Relaxed structures from a DFT study of an adatom of H on free-standing monolayer 2H-WTe2

They can include metastable forms and reference structures, such as a clean host or a free molecule. Learned potentials proposed many of the starting structures, and made any amorphous part.

A slab (HTe162W81, charge +1), relaxed in r2SCAN+rVV10:
244
Lattice="31.8425 0 0 -15.9212 27.5764 0 0 0 20" pbc="T T F"
Te 15.921 5.108 8.147
Te 14.153 8.171 8.146
Te 17.69 8.171 8.146
Te 12.385 11.234 8.147
Te 15.921 11.235 8.146
Te 19.459 11.234 8.147
Te -7.078 14.297 8.149
Te -3.539 14.296 8.149
Te 0 14.295 8.15
Te 3.54 14.296 8.149
Te 7.079 14.297 8.149
Te -5.31 17.363 8.149
Te -1.77 17.362 8.145
Te 1.771 17.362 8.145
Te 5.311 17.363 8.149
Te -3.541 20.428 8.149
Te 0 20.428 8.145
Te 3.542 20.429 8.15
Te -1.77 23.493 8.149
Te 1.771 23.493 8.149
Te 0 26.558 8.148
Te 3.534 2.04 8.224
Te 7.072 2.046 8.192
Te 10.612 2.045 8.163
Te 14.152 2.045 8.15
Te 17.692 2.045 8.15
Te 21.231 2.045 8.163
Te 24.771 2.046 8.192
Te 28.309 2.04 8.224
Te -1.771 5.104 8.21
Te 1.771 5.104 8.21
Te 5.308 5.101 8.192
Te 8.845 5.107 8.166
Te 12.383 5.108 8.153
Te 19.46 5.108 8.153
Te 22.998 5.106 8.166
Te 26.535 5.101 8.192
Te -3.54 8.167 8.175
Te 0 8.164 8.185
Te 3.54 8.167 8.174
Te 7.077 8.167 8.164
Te 10.615 8.17 8.153
Te 21.228 8.17 8.152
Te 24.766 8.167 8.164
Te -5.309 11.232 8.156
Te -1.769 11.229 8.161
Te 1.77 11.229 8.16
Te 5.309 11.232 8.156
Te 8.847 11.233 8.151
Te 22.996 11.233 8.151
Te 10.617 14.298 8.151
Te 14.154 14.299 8.153
Te 17.689 14.299 8.152
Te 21.226 14.298 8.151
Te -8.848 17.363 8.156
Te 8.849 17.363 8.156
Te 12.387 17.364 8.163
Te 15.922 17.363 8.166
Te 19.456 17.364 8.163
Te -10.618 20.427 8.174
Te -7.081 20.429 8.16
Te 7.082 20.429 8.16
Te 10.619 20.427 8.174
Te 14.158 20.43 8.192
Te 17.686 20.43 8.192
Te -12.386 23.491 8.209
Te -8.85 23.494 8.185
Te -5.311 23.494 8.16
Te 5.312 23.494 8.16
Te 8.851 23.494 8.185
Te 12.386 23.491 8.209
Te 15.922 23.496 8.224
Te -10.615 26.558 8.209
Te -7.078 26.559 8.174
Te -3.539 26.558 8.155
Te 3.54 26.558 8.156
Te 7.079 26.559 8.174
Te 10.616 26.558 8.21
Te 0 2.038 8.286
Te -14.156 26.558 8.286
Te 14.157 26.558 8.286
W 14.155 0.002 9.95
W 17.688 0.003 9.95
W 15.922 3.067 9.948
W 14.154 6.13 9.947
W 17.689 6.13 9.947
W 12.386 9.193 9.947
W 15.922 9.192 9.945
W 19.457 9.192 9.947
W 10.617 12.255 9.948
W 14.153 12.254 9.947
W 17.69 12.254 9.947
W 21.227 12.255 9.948
W -5.308 15.319 9.947
W -1.769 15.32 9.946
W 1.77 15.32 9.946
W 5.309 15.319 9.947
W -3.538 18.384 9.946
W 0 18.384 9.943
W 3.539 18.383 9.946
W -1.768 21.449 9.945
W 1.769 21.449 9.945
W 0 24.514 9.947
W 3.571 0.01 10.039
W 7.09 0.002 9.991
W 10.62 0.003 9.963
W 21.223 0.003 9.963
W 24.753 0.002 9.991
W 28.272 0.01 10.039
W 1.794 3.087 10.039
W 5.31 3.066 10.005
W 8.853 3.07 9.973
W 12.387 3.067 9.954
W 19.456 3.067 9.954
W 22.99 3.07 9.973
W 26.533 3.066 10.005
W 30.049 3.087 10.039
W -3.546 6.138 9.991
W 0 6.135 10.002
W 3.547 6.139 9.991
W 7.085 6.132 9.973
W 10.619 6.13 9.957
W 21.225 6.13 9.956
W 24.758 6.132 9.973
W -1.774 9.196 9.972
W 1.774 9.196 9.972
W 5.313 9.195 9.964
W 8.85 9.193 9.954
W 22.993 9.194 9.954
W 26.53 9.195 9.964
W -7.079 12.257 9.95
W -3.54 12.257 9.953
W 0 12.257 9.955
W 3.54 12.257 9.953
W 7.08 12.257 9.95
W -8.846 15.317 9.95
W 8.847 15.317 9.95
W 12.384 15.316 9.954
W 15.922 15.316 9.956
W 19.459 15.316 9.954
W -7.076 18.382 9.953
W 7.077 18.382 9.953
W 10.615 18.378 9.963
W 14.153 18.375 9.973
W 17.69 18.375 9.973
W 21.229 18.378 9.963
W -12.378 21.436 9.991
W -8.844 21.442 9.971
W -5.306 21.448 9.954
W 5.307 21.448 9.955
W 8.845 21.442 9.972
W 12.379 21.436 9.991
W 15.922 21.445 10.005
W -10.608 24.509 10.001
W -7.07 24.514 9.971
W -3.536 24.514 9.953
W 3.537 24.513 9.953
W 7.071 24.514 9.972
W 10.609 24.509 10.002
W 14.145 24.479 10.039
W 17.698 24.48 10.039
W 0.001 0.001 10.123
Te 14.158 2.045 11.75
Te 17.685 2.045 11.75
Te 15.922 5.109 11.747
Te 14.155 8.172 11.746
Te 17.688 8.172 11.746
Te 12.386 11.233 11.747
Te 15.922 11.232 11.746
Te 19.457 11.233 11.747
Te -7.076 14.299 11.748
Te -3.538 14.303 11.747
Te 0 14.305 11.747
Te 3.539 14.303 11.747
Te 7.077 14.299 11.749
Te -5.303 17.36 11.747
Te -1.767 17.364 11.743
Te 1.768 17.364 11.743
Te 5.304 17.36 11.747
Te -3.532 20.424 11.747
Te 0 20.425 11.743
Te 3.533 20.424 11.747
Te -1.764 23.489 11.747
Te 1.765 23.489 11.747
Te 0 26.555 11.748
Te 10.63 2.046 11.763
Te 21.213 2.046 11.763
Te 3.57 2.061 11.835
Te 7.102 2.05 11.787
Te 24.741 2.05 11.787
Te 28.273 2.061 11.836
Te 0 2.192 11.845
Te 5.327 5.125 11.787
Te 8.861 5.116 11.768
Te 12.392 5.111 11.752
Te 19.451 5.111 11.752
Te 22.982 5.116 11.768
Te 26.516 5.125 11.787
Te -1.787 5.158 11.812
Te 1.788 5.158 11.812
Te -3.549 8.194 11.776
Te 0 8.198 11.779
Te 3.55 8.194 11.776
Te 7.087 8.182 11.763
Te 10.622 8.176 11.752
Te 21.221 8.176 11.752
Te 24.755 8.182 11.763
Te -5.312 11.245 11.755
Te -1.771 11.249 11.759
Te 1.772 11.249 11.759
Te 5.313 11.245 11.755
Te 8.85 11.238 11.75
Te 22.993 11.238 11.75
Te 10.614 14.293 11.75
Te 14.152 14.29 11.752
Te 17.691 14.29 11.752
Te 21.229 14.293 11.75
Te 12.379 17.348 11.763
Te 15.922 17.345 11.768
Te 19.464 17.347 11.763
Te -8.839 17.353 11.754
Te 8.84 17.353 11.754
Te -10.599 20.406 11.775
Te -7.065 20.418 11.758
Te 7.066 20.418 11.759
Te 10.6 20.405 11.775
Te 14.146 20.401 11.787
Te 17.697 20.401 11.787
Te -12.347 23.449 11.812
Te 12.348 23.449 11.812
Te -8.821 23.477 11.778
Te -5.293 23.486 11.758
Te 5.294 23.486 11.759
Te 8.822 23.477 11.779
Te 15.922 23.455 11.836
Te -14.022 26.481 11.845
Te -10.56 26.545 11.812
Te 10.561 26.545 11.812
Te 14.024 26.481 11.845
Te -7.05 26.553 11.775
Te -3.526 26.555 11.754
Te 3.527 26.555 11.754
Te 7.05 26.553 11.776
H 0.001 0.001 11.855

A slab (HTe72W36, net moment 1 μB), relaxed in rev-vdW-DF2:
109
Lattice="21.2486 0 0 -10.6243 18.4018 0 0 0 20" pbc="T T F"
Te 10.624 2.047 8.14
Te 8.854 5.113 8.14
Te 12.394 5.113 8.14
Te -3.543 8.18 8.142
Te 3.543 8.18 8.142
Te 7.085 8.178 8.14
Te 10.624 8.178 8.14
Te 14.164 8.178 8.139
Te -5.312 11.245 8.142
Te -1.77 11.247 8.139
Te 1.771 11.246 8.139
Te 5.313 11.245 8.142
Te 0 14.313 8.139
Te -1.769 17.381 8.142
Te 1.769 17.381 8.142
Te 3.541 2.044 8.169
Te 7.079 2.047 8.16
Te 14.169 2.047 8.159
Te 17.708 2.045 8.169
Te -1.771 5.114 8.166
Te 1.771 5.114 8.167
Te 5.312 5.108 8.16
Te 15.936 5.108 8.159
Te 0 8.179 8.151
Te 8.857 11.248 8.159
Te 12.391 11.248 8.159
Te -7.081 14.312 8.167
Te -3.541 14.313 8.151
Te 3.542 14.313 8.151
Te 7.082 14.313 8.167
Te 10.625 14.314 8.169
Te -5.311 17.379 8.167
Te 5.311 17.38 8.167
Te 0 2.034 8.282
Te -8.862 17.385 8.28
Te 8.863 17.386 8.28
W 3.604 0.031 10.015
W 10.624 0.003 9.956
W 17.644 0.032 10.014
W 1.83 3.107 10.015
W 5.306 3.064 9.981
W 8.861 3.073 9.959
W 12.388 3.073 9.959
W 15.943 3.064 9.98
W 19.418 3.108 10.014
W -3.543 6.149 9.968
W 0 6.145 9.978
W 3.543 6.149 9.969
W 7.092 6.138 9.959
W 10.624 6.134 9.956
W 14.157 6.138 9.959
W -1.774 9.207 9.958
W 1.774 9.207 9.958
W 5.314 9.2 9.956
W 8.855 9.192 9.959
W 12.394 9.192 9.959
W 15.934 9.2 9.955
W -7.072 12.259 9.968
W -3.538 12.263 9.958
W 0 12.268 9.955
W 3.539 12.264 9.958
W 7.072 12.26 9.968
W 10.624 12.275 9.98
W -5.302 15.329 9.978
W -1.765 15.336 9.958
W 1.765 15.336 9.958
W 5.303 15.33 9.979
W 8.849 15.266 10.015
W 12.4 15.266 10.015
W -3.527 18.397 9.969
W 3.528 18.397 9.968
W 0.001 -0.001 10.147
Te 7.099 2.049 11.778
Te 10.624 2.046 11.774
Te 14.149 2.049 11.778
Te 3.574 2.064 11.84
Te 17.675 2.064 11.839
Te 0 2.221 11.823
Te 5.323 5.125 11.778
Te 8.858 5.115 11.775
Te 12.39 5.115 11.775
Te 15.925 5.125 11.777
Te -1.788 5.168 11.807
Te 1.787 5.168 11.808
Te -3.546 8.194 11.777
Te 0 8.202 11.777
Te 3.546 8.194 11.778
Te 7.083 8.179 11.774
Te 10.624 8.174 11.774
Te 14.166 8.179 11.774
Te -5.302 11.235 11.777
Te -1.767 11.248 11.773
Te 1.767 11.248 11.773
Te 5.302 11.235 11.777
Te 8.849 11.23 11.778
Te 12.4 11.23 11.777
Te -7.044 14.271 11.807
Te -3.522 14.302 11.778
Te 0 14.309 11.773
Te 3.522 14.302 11.778
Te 7.044 14.271 11.807
Te 10.624 14.275 11.839
Te -8.703 17.292 11.825
Te 8.702 17.293 11.825
Te -5.256 17.367 11.807
Te -1.756 17.377 11.778
Te 1.756 17.377 11.778
Te 5.256 17.367 11.807
H -0.003 0.004 11.861

A slab (HTe162W81, net moment 1 μB), relaxed in r2SCAN+rVV10:
244
Lattice="31.8425 0 0 -15.9212 27.5764 0 0 0 20" pbc="T T F"
Te 14.152 2.044 8.135
Te 17.691 2.044 8.135
Te 8.844 5.106 8.15
Te 12.382 5.107 8.14
Te 15.921 5.107 8.133
Te 19.461 5.107 8.14
Te 10.614 8.169 8.14
Te 14.152 8.171 8.131
Te 17.69 8.171 8.131
Te 21.229 8.169 8.14
Te 24.766 8.169 8.15
Te -5.308 11.235 8.143
Te -1.769 11.235 8.143
Te 1.77 11.235 8.144
Te 5.308 11.235 8.143
Te 8.846 11.234 8.135
Te 12.384 11.235 8.133
Te 15.921 11.235 8.131
Te 19.459 11.235 8.134
Te 22.997 11.234 8.135
Te -7.077 14.298 8.134
Te -3.539 14.299 8.133
Te 0 14.298 8.136
Te 3.539 14.299 8.133
Te 7.077 14.298 8.134
Te 10.616 14.299 8.135
Te 14.153 14.3 8.14
Te 17.689 14.3 8.14
Te 21.227 14.299 8.135
Te -8.845 17.362 8.143
Te -5.307 17.362 8.133
Te -1.769 17.363 8.129
Te 1.769 17.363 8.129
Te 5.308 17.362 8.133
Te 8.846 17.363 8.143
Te -7.076 20.427 8.145
Te -3.539 20.428 8.136
Te 0 20.427 8.129
Te 3.539 20.428 8.136
Te 7.077 20.427 8.144
Te -5.307 23.492 8.144
Te -1.768 23.492 8.133
Te 1.769 23.492 8.133
Te 5.307 23.492 8.144
Te -3.538 26.556 8.143
Te 0 26.556 8.134
Te 3.538 26.556 8.143
Te 3.536 2.042 8.207
Te 7.071 2.043 8.188
Te 10.612 2.044 8.15
Te 21.23 2.044 8.15
Te 24.771 2.043 8.188
Te 28.306 2.042 8.207
Te -1.769 5.11 8.199
Te 1.769 5.109 8.199
Te 5.304 5.103 8.188
Te 22.999 5.106 8.15
Te 26.538 5.103 8.188
Te -3.54 8.172 8.158
Te 0 8.172 8.179
Te 3.54 8.172 8.158
Te 7.076 8.169 8.15
Te 12.385 17.364 8.15
Te 15.921 17.365 8.15
Te 19.458 17.364 8.151
Te -10.614 20.425 8.159
Te 10.614 20.426 8.159
Te 14.155 20.432 8.188
Te 17.688 20.432 8.188
Te -12.382 23.49 8.199
Te -8.845 23.491 8.178
Te 8.845 23.491 8.179
Te 12.381 23.49 8.199
Te 15.921 23.493 8.207
Te -10.612 26.555 8.2
Te -7.075 26.557 8.158
Te 7.075 26.557 8.159
Te 10.612 26.555 8.199
Te 0 2.033 8.326
Te -14.161 26.56 8.324
Te 14.16 26.561 8.325
W 10.622 0 9.949
W 14.157 0.002 9.935
W 17.686 0.002 9.935
W 21.221 0 9.949
W 12.389 3.065 9.939
W 15.921 3.065 9.933
W 19.453 3.065 9.939
W 10.615 6.129 9.942
W 14.154 6.131 9.932
W 17.688 6.131 9.932
W 21.227 6.129 9.942
W -5.311 9.199 9.948
W 5.311 9.199 9.949
W 8.849 9.197 9.939
W 12.387 9.193 9.932
W 15.921 9.192 9.93
W 19.456 9.193 9.932
W 22.994 9.197 9.939
W -7.08 12.259 9.935
W -3.538 12.264 9.938
W 0 12.26 9.94
W 3.538 12.264 9.938
W 7.08 12.259 9.935
W 10.615 12.256 9.933
W 14.154 12.253 9.932
W 17.689 12.253 9.932
W 21.228 12.256 9.933
W -8.844 15.315 9.935
W -5.306 15.321 9.932
W -1.77 15.323 9.93
W 1.771 15.323 9.93
W 5.307 15.321 9.931
W 8.845 15.315 9.935
W 12.381 15.315 9.939
W 15.921 15.319 9.942
W 19.462 15.315 9.939
W -10.61 18.378 9.949
W -7.069 18.381 9.938
W -3.536 18.382 9.93
W 0 18.384 9.927
W 3.536 18.382 9.93
W 7.07 18.381 9.938
W 10.611 18.378 9.949
W -5.304 21.447 9.94
W -1.765 21.448 9.93
W 1.766 21.448 9.93
W 5.304 21.447 9.94
W -3.532 24.509 9.938
W 0 24.512 9.931
W 3.532 24.509 9.938
W 3.608 0.031 10.037
W 28.232 0.032 10.037
W 1.832 3.112 10.037
W 5.303 3.062 9.995
W 8.859 3.075 9.959
W 22.983 3.075 9.96
W 26.539 3.062 9.995
W 30.01 3.112 10.036
W 0 6.141 9.993
W 7.092 6.135 9.96
W 24.75 6.135 9.959
W -3.54 6.153 9.979
W 3.539 6.152 9.979
W -1.78 9.208 9.958
W 1.78 9.208 9.958
W 14.154 18.367 9.96
W 17.688 18.368 9.959
W -12.364 21.435 9.979
W -8.837 21.431 9.958
W 8.837 21.431 9.958
W 12.364 21.436 9.979
W 15.921 21.453 9.995
W 14.143 24.436 10.037
W 17.699 24.436 10.037
W -10.603 24.506 9.993
W -7.057 24.514 9.958
W 7.057 24.515 9.958
W 10.603 24.507 9.993
W -8.823 27.567 9.979
W 8.823 27.567 9.979
W 0.001 -0.001 10.177
Te 10.632 2.045 11.747
Te 14.158 2.043 11.735
Te 17.684 2.043 11.735
Te 21.21 2.045 11.747
Te 12.391 5.11 11.735
Te 15.921 5.108 11.73
Te 19.451 5.11 11.735
Te 7.087 8.186 11.747
Te 10.621 8.176 11.735
Te 14.155 8.172 11.73
Te 17.688 8.172 11.73
Te 21.221 8.176 11.735
Te 24.756 8.186 11.747
Te -5.311 11.249 11.737
Te 5.312 11.249 11.737
Te 8.849 11.24 11.735
Te 12.385 11.234 11.73
Te 15.921 11.232 11.73
Te 19.458 11.234 11.73
Te 22.994 11.24 11.735
Te -1.771 11.256 11.746
Te 1.772 11.256 11.745
Te -7.074 14.3 11.733
Te -3.538 14.307 11.733
Te 0 14.308 11.73
Te 3.538 14.307 11.732
Te 7.074 14.3 11.732
Te 10.612 14.293 11.735
Te 14.151 14.29 11.735
Te 17.691 14.29 11.735
Te 21.231 14.293 11.735
Te 12.376 17.347 11.747
Te 19.467 17.347 11.747
Te -8.835 17.352 11.737
Te -5.3 17.359 11.733
Te -1.766 17.364 11.728
Te 1.767 17.364 11.728
Te 5.3 17.359 11.733
Te 8.835 17.352 11.737
Te -7.06 20.414 11.745
Te -3.53 20.422 11.73
Te 0 20.424 11.728
Te 3.53 20.422 11.73
Te 7.059 20.414 11.746
Te -5.287 23.483 11.745
Te -1.762 23.487 11.732
Te 1.762 23.487 11.733
Te 5.288 23.483 11.746
Te -3.524 26.552 11.737
Te 0 26.553 11.732
Te 3.524 26.552 11.737
Te 7.105 2.048 11.768
Te 24.737 2.049 11.768
Te 3.577 2.066 11.842
Te 28.265 2.066 11.842
Te -0.001 2.219 11.829
Te 5.326 5.13 11.768
Te 8.861 5.116 11.757
Te 22.981 5.116 11.757
Te 26.516 5.13 11.768
Te -1.789 5.173 11.808
Te 1.789 5.173 11.808
Te -3.55 8.202 11.765
Te 0 8.21 11.76
Te 3.55 8.203 11.764
Te 15.921 17.345 11.757
Te -10.593 20.401 11.764
Te 10.593 20.401 11.764
Te 14.142 20.4 11.768
Te 17.7 20.4 11.768
Te -12.337 23.441 11.807
Te 12.336 23.442 11.808
Te 15.921 23.446 11.841
Te -8.812 23.472 11.76
Te 8.812 23.472 11.76
Te -14.001 26.467 11.83
Te -10.548 26.54 11.807
Te 10.547 26.54 11.808
Te 14 26.468 11.829
Te -7.043 26.55 11.764
Te 7.043 26.55 11.765
H -0.002 0.004 11.871

A slab (HTe72W36, charge -1), relaxed in rev-vdW-DF2:
109
Lattice="21.2486 0 0 -10.6243 18.4018 0 0 0 20" pbc="T T F"
Te 0 2.034 7.612
Te 3.536 2.044 7.59
Te 7.079 2.043 7.598
Te 10.624 2.043 7.596
Te 14.169 2.043 7.599
Te 17.712 2.044 7.59
Te -1.767 5.107 7.605
Te 1.766 5.107 7.605
Te 5.309 5.113 7.598
Te 8.852 5.112 7.596
Te 12.396 5.112 7.595
Te 15.939 5.113 7.598
Te -3.539 8.18 7.602
Te 0 8.18 7.603
Te 3.539 8.18 7.602
Te 7.08 8.181 7.598
Te 10.624 8.183 7.599
Te 14.168 8.181 7.598
Te -1.77 11.245 7.603
Te 1.769 11.245 7.602
Te 8.851 11.249 7.589
Te 12.397 11.249 7.589
Te -5.314 11.252 7.605
Te 5.313 11.252 7.605
Te -7.093 14.318 7.612
Te -3.548 14.311 7.605
Te 0 14.31 7.602
Te 3.547 14.311 7.605
Te 7.092 14.318 7.612
Te 10.624 14.327 7.611
Te -8.868 17.371 7.611
Te -5.316 17.376 7.589
Te -1.772 17.376 7.598
Te 1.771 17.377 7.598
Te 5.315 17.376 7.59
Te 8.866 17.372 7.613
W 3.54 0 9.392
W 10.624 0 9.412
W 17.706 0 9.393
W 1.776 3.063 9.417
W 5.304 3.067 9.409
W 8.854 3.068 9.409
W 12.394 3.068 9.409
W 15.944 3.067 9.409
W 19.472 3.063 9.418
W -3.54 6.135 9.415
W 0 6.139 9.418
W 3.54 6.135 9.414
W 7.082 6.134 9.412
W 10.624 6.133 9.409
W 14.166 6.134 9.412
W -5.311 9.202 9.415
W -1.769 9.202 9.418
W 1.769 9.202 9.418
W 5.31 9.202 9.414
W 8.85 9.208 9.409
W 12.398 9.208 9.409
W -3.537 12.265 9.418
W 0 12.266 9.418
W 3.536 12.265 9.418
W 7.089 12.265 9.417
W 10.624 12.267 9.391
W 14.159 12.265 9.417
W -5.313 15.342 9.417
W -1.771 15.333 9.415
W 1.77 15.334 9.415
W 5.313 15.342 9.418
W 8.868 15.342 9.448
W 12.379 15.343 9.448
W -3.546 18.396 9.409
W 3.545 18.396 9.409
W 10.624 18.385 9.448
Te 0 2.05 11.236
Te 3.539 2.028 11.226
Te 7.079 2.043 11.219
Te 10.624 2.046 11.225
Te 14.169 2.043 11.219
Te 17.709 2.029 11.227
Te -1.772 5.109 11.23
Te 1.771 5.109 11.229
Te 5.311 5.108 11.226
Te 8.854 5.111 11.225
Te 12.394 5.111 11.226
Te 15.937 5.108 11.226
Te -3.543 8.178 11.23
Te 0 8.181 11.235
Te 3.542 8.178 11.23
Te 7.085 8.182 11.226
Te 10.624 8.183 11.219
Te 14.163 8.182 11.226
Te -5.315 11.247 11.229
Te -1.769 11.245 11.235
Te 1.769 11.245 11.236
Te 5.315 11.247 11.229
Te 8.867 11.256 11.227
Te 12.381 11.256 11.227
Te -7.079 14.31 11.236
Te -3.544 14.315 11.229
Te 0 14.314 11.23
Te 3.543 14.315 11.229
Te 7.078 14.31 11.236
Te -5.328 17.387 11.226
Te -1.775 17.381 11.226
Te 1.774 17.381 11.226
Te 5.327 17.386 11.228
Te 10.624 14.345 11.287
Te -8.882 17.363 11.287
Te 8.88 17.364 11.284
H 10.631 16.35 12.411

A slab (HTe162W81, charge -1), relaxed in r2SCAN+rVV10:
244
Lattice="31.8425 0 0 -15.9212 27.5764 0 0 0 20" pbc="T T F"
Te 3.532 2.043 7.635
Te 7.071 2.04 7.648
Te 28.309 2.043 7.637
Te 5.302 5.108 7.649
Te 12.38 17.367 7.649
Te 15.921 17.369 7.648
Te 19.462 17.367 7.649
Te 14.149 20.431 7.635
Te 17.693 20.431 7.635
Te -10.617 26.55 7.635
Te -7.078 26.551 7.649
Te 10.616 26.55 7.636
Te 0 2.037 7.655
Te 10.612 2.04 7.651
Te 14.152 2.04 7.655
Te 17.691 2.04 7.656
Te 21.23 2.04 7.653
Te 24.771 2.04 7.65
Te -1.765 5.105 7.654
Te 1.765 5.105 7.653
Te 8.842 5.106 7.651
Te 12.381 5.106 7.654
Te 15.921 5.106 7.655
Te 19.461 5.105 7.655
Te 23.001 5.106 7.653
Te 26.54 5.107 7.651
Te -3.535 8.172 7.657
Te 0 8.174 7.656
Te 3.535 8.172 7.655
Te 7.072 8.172 7.655
Te 10.611 8.172 7.654
Te 14.151 8.171 7.654
Te 17.691 8.171 7.655
Te 21.231 8.171 7.656
Te 24.77 8.172 7.657
Te -5.305 11.236 7.66
Te -1.768 11.237 7.662
Te 1.768 11.237 7.661
Te 5.304 11.237 7.659
Te 8.842 11.237 7.657
Te 12.381 11.237 7.654
Te 15.921 11.237 7.654
Te 19.461 11.237 7.655
Te 23 11.236 7.657
Te -7.073 14.3 7.659
Te -3.536 14.3 7.662
Te 0 14.3 7.663
Te 3.536 14.3 7.662
Te 7.073 14.3 7.659
Te 10.611 14.302 7.655
Te 14.15 14.302 7.65
Te 17.692 14.302 7.651
Te 21.231 14.301 7.656
Te -8.842 17.365 7.656
Te -5.305 17.363 7.661
Te -1.768 17.362 7.663
Te 1.768 17.363 7.663
Te 5.305 17.363 7.661
Te 8.841 17.365 7.657
Te -10.614 20.431 7.652
Te -7.073 20.425 7.655
Te -3.537 20.425 7.661
Te 0 20.425 7.662
Te 3.537 20.425 7.662
Te 7.073 20.426 7.656
Te 10.613 20.432 7.653
Te -12.389 23.494 7.654
Te -8.849 23.488 7.652
Te -5.307 23.488 7.656
Te -1.769 23.488 7.659
Te 1.769 23.488 7.66
Te 5.307 23.488 7.657
Te 8.848 23.489 7.654
Te 12.388 23.494 7.655
Te 15.921 23.504 7.652
Te -14.165 26.547 7.652
Te 14.164 26.548 7.653
Te -3.539 26.552 7.656
Te 0 26.552 7.657
Te 3.539 26.552 7.657
Te 7.078 26.551 7.65
W 3.537 -0.001 9.418
W 10.611 -0.002 9.45
W 28.304 -0.001 9.42
W 1.773 3.061 9.447
W 5.298 3.062 9.441
W 8.843 3.063 9.446
W 22.999 3.063 9.448
W 26.545 3.062 9.443
W 30.07 3.061 9.448
W 3.536 6.128 9.45
W 7.073 6.126 9.45
W 12.382 15.325 9.449
W 15.921 15.322 9.446
W 19.46 15.324 9.45
W -10.613 18.386 9.449
W 10.613 18.386 9.45
W 14.149 18.393 9.441
W 17.693 18.393 9.441
W 12.388 21.446 9.447
W 15.921 21.448 9.418
W 19.455 21.446 9.446
W -10.615 24.517 9.446
W -7.077 24.51 9.449
W 10.614 24.518 9.448
W -8.852 27.57 9.441
W 8.851 27.569 9.443
W 14.151 -0.002 9.454
W 17.691 -0.002 9.454
W 21.232 -0.002 9.451
W 12.381 3.062 9.451
W 15.921 3.062 9.453
W 19.461 3.062 9.452
W -3.536 6.129 9.451
W 0 6.133 9.452
W 10.611 6.128 9.45
W 14.151 6.128 9.452
W 17.691 6.128 9.452
W 21.231 6.127 9.452
W 24.77 6.126 9.451
W -5.305 9.193 9.456
W -1.768 9.193 9.457
W 1.768 9.193 9.456
W 5.304 9.193 9.454
W 8.843 9.193 9.453
W 12.382 9.193 9.452
W 15.921 9.193 9.452
W 19.461 9.193 9.453
W 22.999 9.193 9.454
W -7.074 12.257 9.457
W -3.537 12.257 9.46
W 0 12.258 9.461
W 3.537 12.257 9.459
W 7.074 12.257 9.456
W 10.612 12.258 9.453
W 14.151 12.259 9.45
W 17.691 12.259 9.451
W 21.23 12.258 9.454
W -8.843 15.322 9.455
W -5.306 15.32 9.46
W -1.768 15.321 9.462
W 1.768 15.321 9.462
W 5.306 15.32 9.459
W 8.843 15.322 9.454
W -7.074 18.385 9.456
W -3.537 18.384 9.461
W 0 18.384 9.462
W 3.537 18.384 9.461
W 7.074 18.385 9.458
W -8.841 21.446 9.452
W -5.307 21.446 9.456
W -1.769 21.447 9.46
W 1.768 21.447 9.46
W 5.307 21.446 9.457
W 8.84 21.445 9.452
W -3.539 24.51 9.455
W 0 24.51 9.457
W 3.538 24.51 9.456
W 7.077 24.51 9.451
W 14.165 24.519 9.469
W 17.677 24.519 9.469
W 15.921 27.562 9.469
Te 0 2.045 11.247
Te 3.532 2.022 11.239
Te 7.067 2.038 11.237
Te 10.608 2.041 11.247
Te 14.15 2.042 11.25
Te 21.234 2.041 11.248
Te 24.775 2.038 11.239
Te 28.31 2.022 11.241
Te -1.768 5.101 11.247
Te 1.769 5.101 11.247
Te 5.302 5.098 11.245
Te 8.84 5.103 11.247
Te 12.38 5.105 11.248
Te 15.921 5.106 11.249
Te 19.462 5.105 11.249
Te 23.002 5.103 11.248
Te 26.541 5.098 11.247
Te 7.073 8.167 11.249
Te 10.612 8.17 11.249
Te 14.151 8.171 11.249
Te 17.69 8.171 11.249
Te 12.383 11.237 11.249
Te 15.921 11.238 11.248
Te 19.459 11.237 11.25
Te 10.616 14.303 11.249
Te 14.153 14.305 11.246
Te 17.689 14.305 11.247
Te 21.226 14.303 11.25
Te 12.388 17.372 11.245
Te 15.921 17.373 11.237
Te 19.454 17.372 11.245
Te -10.619 20.431 11.246
Te 10.619 20.43 11.246
Te 14.167 20.442 11.24
Te 17.675 20.442 11.24
Te -12.381 23.489 11.246
Te -8.851 23.494 11.246
Te 8.851 23.493 11.247
Te 12.381 23.489 11.246
Te -10.636 26.56 11.239
Te -7.087 26.555 11.245
Te -3.543 26.555 11.25
Te 7.086 26.555 11.247
Te 10.635 26.56 11.241
Te 17.692 2.042 11.25
Te -3.537 8.167 11.253
Te 0 8.169 11.256
Te 3.537 8.167 11.251
Te 21.23 8.17 11.25
Te 24.769 8.167 11.251
Te -5.307 11.234 11.256
Te -1.769 11.233 11.257
Te 1.769 11.233 11.257
Te 5.307 11.233 11.255
Te 8.845 11.235 11.252
Te 22.997 11.235 11.253
Te -7.078 14.3 11.255
Te -3.539 14.299 11.259
Te 0 14.299 11.26
Te 3.538 14.299 11.259
Te 7.077 14.3 11.255
Te -8.848 17.366 11.251
Te -5.309 17.364 11.257
Te -1.77 17.363 11.26
Te 1.769 17.363 11.26
Te 5.308 17.364 11.257
Te 8.848 17.366 11.252
Te -7.078 20.428 11.255
Te -3.54 20.428 11.257
Te 0 20.427 11.259
Te 3.539 20.428 11.257
Te 7.078 20.428 11.256
Te -5.312 23.492 11.251
Te -1.771 23.492 11.255
Te 1.77 23.492 11.256
Te 5.311 23.492 11.253
Te 15.921 23.532 11.295
Te -14.188 26.534 11.294
Te 14.187 26.535 11.293
Te 0 26.555 11.253
Te 3.542 26.555 11.251
H 15.929 25.528 12.365
